Relaxed structures: Fm-3m LaSb(100) on P63/mmc Nb2GaC(0001)

6 cells of LaSb(100) on 15 of Nb2GaC(0001), with [01-1] along [11-20]; the film is strained by +1.4% and −2.4% in the plane and +0.3% along its normal. The learned potential PET-MAD placed the film on the substrate, for up to three pairs of terminations. DFT then relaxed up to 6 Å on each side of the interface, with the rest of the substrate held and the rest of the film rigid, and the same atoms of each slab alone.

The interface (30 C, 30 Ga, 24 La, 60 Nb and 24 Sb atoms), relaxed in r2SCAN+rVV10:
168
Lattice="-9.3785 0 0 4.6892 -13.5366 0 0 0 38.4" pbc="T T F"
Ga -4.686 -11.736 7.289
Ga -1.56 -11.736 7.289
Ga 1.566 -11.736 7.289
Ga -6.249 -9.028 7.289
Ga -3.123 -9.028 7.289
Ga 0.003 -9.028 7.289
Ga -4.686 -6.321 7.289
Ga -1.56 -6.321 7.289
Ga 1.566 -6.321 7.289
Ga -6.249 -3.614 7.289
Ga -3.123 -3.614 7.289
Ga 0.003 -3.614 7.289
Ga -7.812 -0.906 7.289
Ga -4.686 -0.906 7.289
Ga -1.56 -0.906 7.289
Nb -3.128 -12.634 9.391
Nb -0.002 -12.634 9.391
Nb 3.124 -12.634 9.391
Nb -4.691 -9.927 9.391
Nb -1.565 -9.927 9.391
Nb 1.561 -9.927 9.391
Nb -6.254 -7.22 9.391
Nb -3.128 -7.22 9.391
Nb -0.002 -7.22 9.391
Nb -4.691 -4.513 9.391
Nb -1.565 -4.513 9.391
Nb 1.561 -4.513 9.391
Nb -6.254 -1.805 9.391
Nb -3.128 -1.805 9.391
Nb -0.002 -1.805 9.391
C -3.129 -10.83 10.616
C -0.003 -10.83 10.616
C 3.123 -10.83 10.616
C -4.693 -8.122 10.616
C -1.566 -8.122 10.616
C 1.56 -8.122 10.616
C -6.256 -5.415 10.616
C -3.129 -5.415 10.616
C -0.003 -5.415 10.616
C -7.819 -2.708 10.616
C -4.692 -2.708 10.616
C -1.566 -2.708 10.616
C -6.256 0 10.616
C -3.129 0 10.616
C -0.003 0 10.616
Nb -4.692 -11.732 11.841
Nb -1.566 -11.732 11.841
Nb 1.56 -11.732 11.841
Nb -3.129 -9.024 11.841
Nb -0.003 -9.024 11.841
Nb 3.124 -9.024 11.841
Nb -4.692 -6.317 11.841
Nb -1.566 -6.317 11.841
Nb 1.56 -6.317 11.841
Nb -6.255 -3.61 11.841
Nb -3.129 -3.61 11.841
Nb -0.003 -3.61 11.841
Nb -7.818 -0.902 11.841
Nb -4.692 -0.902 11.841
Nb -1.566 -0.902 11.841
Ga -3.126 -12.634 14.003
Ga 0 -12.634 14.003
Ga 3.126 -12.634 14.003
Ga -4.689 -9.927 14.003
Ga -1.563 -9.927 14.003
Ga 1.563 -9.927 14.003
Ga -6.252 -7.22 14.003
Ga -3.126 -7.22 14.003
Ga 0 -7.22 14.003
Ga -4.689 -4.512 14.003
Ga -1.563 -4.512 14.003
Ga 1.563 -4.512 14.003
Ga -6.252 -1.805 14.003
Ga -3.126 -1.805 14.003
Ga 0 -1.805 14.003
Nb 1.566 -11.742 16.133
Nb -6.225 -9.017 16.141
Nb -0.024 -9.018 16.138
Nb 1.562 -6.302 16.101
Nb -4.662 -11.73 16.173
Nb -1.587 -11.73 16.178
Nb -3.124 -8.991 16.223
Nb -4.656 -6.311 16.188
Nb -1.593 -6.312 16.194
Nb -6.241 -3.597 16.165
Nb -3.125 -3.615 16.225
Nb -0.005 -3.596 16.16
Nb -7.814 -0.86 16.192
Nb -4.687 -0.91 16.183
Nb -1.562 -0.913 16.19
C 1.565 -8.113 17.278
C -4.677 -13.514 17.444
C -1.573 -13.516 17.445
C -3.124 -10.798 17.441
C -0.015 -10.841 17.359
C 3.142 -10.842 17.358
C -6.25 -5.423 17.353
C -0.004 -5.422 17.355
C -7.814 -2.679 17.363
C -4.689 -2.725 17.438
C -1.563 -2.721 17.437
C -3.126 -0.042 17.396
C -4.686 -8.101 17.453
C -1.565 -8.1 17.453
C -3.124 -5.403 17.486
Nb 1.562 -9.903 18.468
Nb -6.324 -7.219 18.535
Nb 0.073 -7.22 18.54
Nb -7.816 -4.506 18.496
Nb 0.035 -12.614 18.561
Nb 3.094 -12.615 18.558
Nb -4.731 -9.927 18.613
Nb -1.522 -9.92 18.613
Nb -6.272 -1.803 18.589
Nb 0.022 -1.805 18.592
Nb -3.126 -12.549 18.705
Nb -3.131 -7.195 18.736
Nb -4.746 -4.535 18.663
Nb -1.503 -4.519 18.653
Nb -3.135 -1.868 18.68
Sb -5.202 -11.696 21.01
Sb -1.053 -11.694 21.011
Sb -5.275 -7.075 21.099
Sb -0.97 -7.101 21.11
Sb -5.229 -2.664 21.068
Sb -1.015 -2.667 21.065
La 1.566 -9.464 21.172
La 1.564 -4.876 21.202
La -7.813 -0.674 21.523
La -3.126 -0.193 21.509
La -3.134 -9.402 21.598
La -3.117 -4.867 21.688
Sb 1.562 -9.426 24.454
Sb 1.561 -4.896 24.476
La -0.799 -11.673 24.602
La 3.919 -11.671 24.605
La -5.494 -7.163 24.574
La -0.762 -7.165 24.575
La -5.466 -2.641 24.616
La -0.79 -2.642 24.619
Sb -3.128 -9.413 24.721
Sb -7.82 -0.409 24.678
Sb -3.128 -0.369 24.669
Sb -3.129 -4.909 24.758
Sb -0.788 -11.672 27.855
Sb 3.901 -11.672 27.855
La -3.125 -9.414 27.884
La 1.565 -9.414 27.884
Sb -5.477 -7.16 27.855
Sb -0.788 -7.16 27.855
La -3.125 -4.902 27.884
La 1.565 -4.902 27.884
Sb -5.477 -2.648 27.855
Sb -0.788 -2.648 27.855
La -7.814 -0.39 27.884
La -3.125 -0.39 27.884
La -0.784 -11.662 31.017
La 3.906 -11.662 31.017
La -5.473 -7.15 31.017
La -0.783 -7.15 31.017
La -5.473 -2.638 31.017
La -0.783 -2.638 31.017
Sb -3.132 -9.409 31.18
Sb 1.558 -9.409 31.18
Sb -3.132 -4.897 31.18
Sb 1.558 -4.897 31.18
Sb -7.821 -0.385 31.18
Sb -3.132 -0.385 31.18

The strained slab of Fm-3m LaSb(100) alone (24 La and 24 Sb atoms), relaxed in r2SCAN+rVV10:
48
Lattice="-9.3785 0 0 4.6892 -13.5366 0 0 0 23.04" pbc="T T F"
Sb -0.788 -11.648 6.583
Sb 3.901 -11.648 6.583
Sb -5.477 -7.136 6.583
Sb -0.788 -7.136 6.583
Sb -5.477 -2.623 6.583
Sb -0.788 -2.623 6.583
La -3.132 -9.392 6.706
La 1.557 -9.392 6.706
La -3.132 -4.88 6.707
La 1.557 -4.88 6.707
La -7.821 -0.368 6.707
La -3.132 -0.367 6.707
La -0.786 -11.655 9.862
La 3.903 -11.655 9.862
Sb -3.131 -9.399 9.899
Sb 1.558 -9.399 9.899
La -5.475 -7.143 9.862
La -0.786 -7.143 9.862
Sb -3.131 -4.887 9.899
Sb 1.558 -4.887 9.899
La -5.475 -2.631 9.862
La -0.786 -2.631 9.862
Sb -7.82 -0.374 9.899
Sb -3.131 -0.374 9.899
Sb -0.787 -11.666 13.134
Sb 3.902 -11.666 13.134
Sb -5.477 -7.154 13.134
Sb -0.788 -7.154 13.134
Sb -5.477 -2.642 13.134
Sb -0.788 -2.642 13.134
La -3.124 -9.408 13.163
La 1.565 -9.408 13.163
La -3.124 -4.896 13.163
La 1.565 -4.896 13.163
La -7.814 -0.384 13.163
La -3.124 -0.384 13.163
La -0.783 -11.656 16.296
La 3.906 -11.656 16.296
La -5.473 -7.144 16.296
La -0.783 -7.144 16.296
La -5.472 -2.632 16.296
La -0.783 -2.632 16.296
Sb -3.131 -9.403 16.459
Sb 1.558 -9.403 16.459
Sb -3.131 -4.891 16.459
Sb 1.558 -4.891 16.459
Sb -7.821 -0.379 16.459
Sb -3.131 -0.379 16.459

The interface (30 C, 30 Ga, 24 La, 60 Nb and 24 Sb atoms), relaxed in r2SCAN+rVV10:
168
Lattice="-9.3785 0 0 4.6892 -13.5366 0 0 0 38.4" pbc="T T F"
Nb -4.687 -11.732 7.373
Nb -1.56 -11.732 7.373
Nb 1.566 -11.732 7.373
Nb -6.25 -9.025 7.373
Nb -3.123 -9.025 7.373
Nb 0.003 -9.025 7.373
Nb -4.687 -6.318 7.373
Nb -1.56 -6.318 7.373
Nb 1.566 -6.318 7.373
Nb -6.25 -3.61 7.373
Nb -3.123 -3.61 7.373
Nb 0.003 -3.61 7.373
Nb -7.813 -0.903 7.373
Nb -4.687 -0.903 7.373
Nb -1.56 -0.903 7.373
C -3.123 -10.83 8.536
C 0.003 -10.83 8.536
C 3.129 -10.83 8.536
C -4.686 -8.123 8.536
C -1.56 -8.123 8.536
C 1.566 -8.123 8.536
C -6.25 -5.416 8.536
C -3.123 -5.416 8.536
C 0.003 -5.416 8.536
C -7.813 -2.708 8.536
C -4.686 -2.708 8.536
C -1.56 -2.708 8.536
C -9.376 -0.001 8.536
C -6.25 -0.001 8.536
C -3.123 -0.001 8.536
Nb -3.122 -12.634 9.747
Nb 0.004 -12.634 9.747
Nb 3.13 -12.634 9.747
Nb -4.685 -9.927 9.747
Nb -1.559 -9.927 9.747
Nb 1.567 -9.927 9.747
Nb -6.248 -7.219 9.747
Nb -3.122 -7.219 9.747
Nb 0.004 -7.219 9.747
Nb -7.811 -4.512 9.747
Nb -4.685 -4.512 9.747
Nb -1.559 -4.512 9.747
Nb -6.248 -1.804 9.747
Nb -3.122 -1.804 9.747
Nb 0.004 -1.804 9.747
Ga -4.689 -11.732 11.909
Ga -1.563 -11.732 11.909
Ga 1.563 -11.732 11.909
Ga -3.126 -9.024 11.909
Ga 0 -9.024 11.909
Ga 3.126 -9.024 11.909
Ga -4.689 -6.317 11.909
Ga -1.563 -6.317 11.909
Ga 1.563 -6.317 11.909
Ga -6.252 -3.61 11.909
Ga -3.126 -3.61 11.909
Ga 0 -3.61 11.909
Ga -7.815 -0.902 11.909
Ga -4.689 -0.902 11.909
Ga -1.563 -0.902 11.909
Nb 3.127 -12.631 14.032
Nb -1.564 -4.519 14.04
Nb -3.14 -1.805 14.043
Nb 0.012 -1.805 14.041
Nb -3.113 -12.636 14.066
Nb -0.016 -12.636 14.065
Nb -4.686 -9.912 14.069
Nb -1.564 -9.938 14.074
Nb 1.559 -9.912 14.069
Nb -6.254 -7.232 14.081
Nb -3.123 -7.232 14.068
Nb -0.005 -7.233 14.067
Nb -7.804 -4.508 14.064
Nb -4.705 -4.506 14.066
Nb -6.254 -1.812 14.097
C -1.561 -2.717 15.236
C -3.101 -10.824 15.3
C -0.021 -10.829 15.297
C 3.127 -10.787 15.275
C -1.562 -8.154 15.302
C -4.683 -8.129 15.317
C 1.56 -8.129 15.316
C -6.253 -5.403 15.299
C -3.113 -5.411 15.269
C -0.008 -5.413 15.267
C -7.786 -2.709 15.316
C -4.717 -2.711 15.315
C -6.252 -0.01 15.309
C -3.122 -0.007 15.257
C 0.002 -0.006 15.26
Nb -4.702 -11.726 16.435
Nb 1.581 -11.729 16.432
Nb -1.559 -0.919 16.441
Nb -3.122 -9.037 16.533
Nb 0.004 -9.04 16.536
Nb -4.674 -6.3 16.471
Nb -1.559 -6.337 16.48
Nb 1.555 -6.303 16.469
Nb -3.114 -3.599 16.453
Nb -0.007 -3.602 16.454
Nb -7.821 -0.894 16.515
Nb -4.677 -0.896 16.512
Nb -1.559 -11.749 16.553
Nb -6.248 -8.989 16.596
Nb -6.25 -3.63 16.619
Ga 3.121 -12.645 18.495
Ga -1.567 -4.584 18.508
Ga 0.102 -7.26 18.64
Ga -3.242 -7.242 18.643
Ga -3.446 -12.578 18.68
Ga 0.297 -12.579 18.682
Ga -1.552 -10.162 18.75
Ga 1.64 -10.072 18.69
Ga -4.732 -10.047 18.688
Ga -6.247 -6.683 18.733
Ga -4.346 -4.592 18.721
Ga 1.212 -4.601 18.714
Ga -6.223 -1.851 18.742
Ga -3.062 -1.72 18.681
Ga -0.069 -1.746 18.686
La -1.577 -12.992 21.084
Sb -3.963 -10.749 21.223
Sb 0.795 -10.743 21.227
Sb -3.879 -6.265 21.183
Sb 0.718 -6.261 21.173
La -6.269 -4.018 21.194
La -6.273 -8.518 21.287
La -1.585 -8.493 21.302
Sb -8.622 -1.762 21.27
Sb -3.915 -1.766 21.264
La 3.102 -13.086 21.433
La -1.586 -3.925 21.416
Sb -1.582 -13.014 24.455
La -3.92 -10.764 24.499
La 0.758 -10.763 24.497
Sb -6.271 -8.503 24.523
Sb -1.581 -8.513 24.52
La -3.939 -6.255 24.497
La 0.777 -6.253 24.498
Sb -6.27 -4.007 24.498
La -8.59 -1.743 24.517
La -3.952 -1.742 24.515
Sb 3.107 -13.018 24.59
Sb -1.581 -4.013 24.577
La -1.577 -13.023 27.785
La 3.112 -13.023 27.785
Sb -3.93 -10.769 27.756
Sb 0.76 -10.769 27.756
La -6.266 -8.511 27.785
La -1.577 -8.511 27.785
Sb -3.93 -6.257 27.756
Sb 0.76 -6.257 27.756
La -6.266 -3.999 27.785
La -1.577 -3.999 27.785
Sb -8.619 -1.745 27.756
Sb -3.93 -1.745 27.756
La -3.925 -10.759 30.918
La 0.764 -10.759 30.918
La -3.925 -6.247 30.918
La 0.764 -6.247 30.918
La -8.615 -1.735 30.918
La -3.925 -1.735 30.918
Sb -1.584 -13.018 31.081
Sb 3.105 -13.018 31.081
Sb -6.274 -8.506 31.081
Sb -1.584 -8.506 31.081
Sb -6.274 -3.994 31.081
Sb -1.584 -3.994 31.081
